Relaxed crystal structures

Rb2HgI2Cl2 (P21/m), relaxed in r2SCAN+rVV10:
{"group": "P2_1/m", "cell": {"a": 7.706, "b": 7.413, "c": 9.333, "beta": 107.36}, "sites": [["Rb", "2e", 0.1731, 0.25, 0.038], ["Rb", "2e", 0.1965, 0.25, 0.5554], ["Hg", "2e", 0.7259, 0.25, 0.6784], ["I", "2e", 0.5865, 0.25, 0.3749], ["I", "2e", 0.6072, 0.25, 0.9245], ["Cl", "4f", 0.0182, 0.5009, 0.2604]]}

RbCdCl3 (Pnma), relaxed in r2SCAN+rVV10:
{"group": "Pnma", "cell": {"a": 7.288, "b": 10.366, "c": 7.211}, "sites": [["Rb", "4c", 0.0435, 0.25, 0.9893], ["Cd", "4b", 0, 0, 0.5], ["Cl", "4c", 0.5002, 0.25, 0.0532], ["Cl", "8d", 0.2913, 0.0272, 0.7085]]}

RbGeCl3 (Pna21), relaxed in r2SCAN+rVV10:
{"group": "Pna2_1", "cell": {"a": 7.904, "b": 7.08, "c": 10.732}, "sites": [["Rb", "4a", 0.0895, 0.9633, 0.27], ["Ge", "4a", 0.0306, 0.4838, 0.0376], ["Cl", "4a", 0.0014, 0.4206, 0.2534], ["Cl", "4a", 0.2875, 0.6573, 0.0637], ["Cl", "4a", 0.1728, 0.1984, 0.988]]}

Rb2CdCl4 (I4/mmm), relaxed in r2SCAN+rVV10:
{"group": "I4/mmm", "cell": {"a": 5.168, "c": 16.144}, "sites": [["Rb", "4e", 0, 0, 0.3602], ["Cd", "2a", 0, 0, 0], ["Cl", "4c", 0, 0.5, 0], ["Cl", "4e", 0, 0, 0.1611]]}

KCdBrCl2 (Pnma), no spin, relaxed in r2SCAN+rVV10:
{"group": "Pnma", "cell": {"a": 7.331, "b": 10.636, "c": 6.997}, "sites": [["K", "4c", 0.0708, 0.25, 0.948], ["Cd", "4b", 0, 0, 0.5], ["Br", "4c", 0.4906, 0.25, 0.0976], ["Cl", "8d", 0.303, 0.0452, 0.6943]]}

Rb2Cd2BrCl5 (Pmc21), relaxed in r2SCAN+rVV10:
{"group": "Pmc2_1", "cell": {"a": 10.774, "b": 7.162, "c": 7.223}, "sites": [["Rb", "2a", 0, 0.7304, 0.02], ["Rb", "2b", 0.5, 0.7593, 0.9527], ["Cd", "4c", 0.2569, 0.2497, -0.0111], ["Br", "2a", 0, 0.7846, 0.4992], ["Cl", "2b", 0.5, 0.7147, 0.4865], ["Cl", "4c", 0.2381, 0.448, 0.2915], ["Cl", "4c", 0.2719, 0.0532, 0.6861]]}

CsRbCd2BrCl5 (Pmc21), relaxed in r2SCAN+rVV10:
{"group": "Pmc2_1", "cell": {"a": 10.701, "b": 7.32, "c": 7.319}, "sites": [["Cs", "2a", 0, 0.7341, 0.008], ["Rb", "2b", 0.5, 0.7526, 0.9652], ["Cd", "4c", 0.258, 0.249, -0.012], ["Br", "2a", 0, 0.7762, 0.5001], ["Cl", "2b", 0.5, 0.7158, 0.4889], ["Cl", "4c", 0.2459, 0.4693, 0.2695], ["Cl", "4c", 0.2747, 0.0326, 0.7055]]}

CsRbCd2Cl6 (Pmn21), relaxed in r2SCAN+rVV10:
{"group": "Pmn2_1", "cell": {"a": 10.412, "b": 7.324, "c": 7.33}, "sites": [["Rb", "2a", 0, 0.772, 0.996], ["Cs", "2a", 0, 0.2576, 0.5017], ["Cd", "4b", 0.2497, 0.7479, 0.5003], ["Cl", "2a", 0, 0.2499, 0.0211], ["Cl", "2a", 0, 0.7507, 0.4662], ["Cl", "4b", 0.2414, 0.0178, 0.7328], ["Cl", "4b", 0.2695, 0.4742, 0.2761]]}

CsRb3Cd4Cl12 (Im-3), relaxed in r2SCAN+rVV10:
{"group": "Im-3", "cell": {"a": 10.342}, "sites": [["Cs", "2a", 0, 0, 0], ["Rb", "6b", 0, 0.5, 0.5], ["Cd", "8c", 0.25, 0.25, 0.25], ["Cl", "24g", 0, 0.273, 0.2288]]}

RbCaCl3 (Pnma), relaxed in r2SCAN+rVV10:
{"group": "Pnma", "cell": {"a": 7.559, "b": 10.578, "c": 7.343}, "sites": [["Rb", "4c", 0.0553, 0.25, 0.9851], ["Ca", "4b", 0, 0, 0.5], ["Cl", "4c", 0.4877, 0.25, 0.0719], ["Cl", "8d", 0.296, 0.0372, 0.7016]]}

CsRb3Cd4Cl12 (Pm), relaxed in r2SCAN+rVV10:
{"group": "Pm", "cell": {"a": 8.961, "b": 4.018, "c": 15.097, "beta": 89.61}, "sites": [["Cs", "1a", 0.0739, 0, 0.1737], ["Rb", "1a", 0.5758, 0, 0.3316], ["Rb", "1b", 0.9241, 0.5, 0.825], ["Rb", "1b", 0.4282, 0.5, 0.6744], ["Cd", "1a", 0.3321, 0, 0.9374], ["Cd", "1a", 0.8347, 0, 0.5586], ["Cd", "1b", 0.656, 0.5, 0.0538], ["Cd", "1b", 0.1682, 0.5, 0.4485], ["Cl", "1a", 0.2121, 0, 0.7871], ["Cl", "1a", 0.7136, 0, 0.7093], ["Cl", "1b", 0.7669, 0.5, 0.2064], ["Cl", "1b", 0.2955, 0.5, 0.2999], ["Cl", "1a", 0.3307, 0, 0.509], ["Cl", "1a", 0.8214, 0, 0.9935], ["Cl", "1b", 0.6712, 0.5, 0.4983], ["Cl", "1b", 0.1655, 0.5, -0.0052], ["Cl", "1a", 0.4637, 0, 0.0954], ["Cl", "1a", 0.9763, 0, 0.4033], ["Cl", "1b", 0.5243, 0.5, 0.896], ["Cl", "1b", 0.025, 0.5, 0.6023]]}

CsRb3Cd4Cl12 (P-62c), no spin, relaxed in r2SCAN+rVV10:
{"group": "P-62c", "cell": {"a": 7.342, "c": 24.025}, "sites": [["Cs", "2d", "2/3", "1/3", 0.25], ["Rb", "2a", 0, 0, 0], ["Rb", "4f", "1/3", "2/3", 0.1264], ["Cd", "4f", "2/3", "1/3", 0.0606], ["Cd", "4e", 0, 0, 0.1824], ["Cl", "6g", 0.5484, 0, 0], ["Cl", "12i", 0.7881, 0.6664, 0.1221], ["Cl", "6h", 0.1825, 0.3279, 0.25]]}

CsRb3Cd4Cl12 (Pm), relaxed in r2SCAN+rVV10:
{"group": "Pm", "cell": {"a": 7.295, "b": 10.389, "c": 7.291, "beta": 90.16}, "sites": [["Cs", "1a", 0.0191, 0, 0.994], ["Rb", "1a", 0.5306, 0, 0.5049], ["Rb", "1b", 0.967, 0.5, 0.0074], ["Rb", "1b", 0.4754, 0.5, 0.4981], ["Cd", "2c", 0.0008, 0.2512, 0.4998], ["Cd", "2c", 0.4976, 0.2505, 0], ["Cl", "1a", 0.5096, 0, 0.0443], ["Cl", "1a", -0.0075, 0, 0.469], ["Cl", "1b", 0.4912, 0.5, 0.9565], ["Cl", "1b", 0.0099, 0.5, 0.5465], ["Cl", "2c", 0.2854, 0.2249, 0.7141], ["Cl", "2c", 0.7765, 0.2389, 0.7768], ["Cl", "2c", 0.7187, 0.2749, 0.2804], ["Cl", "2c", 0.2176, 0.274, 0.2182]]}
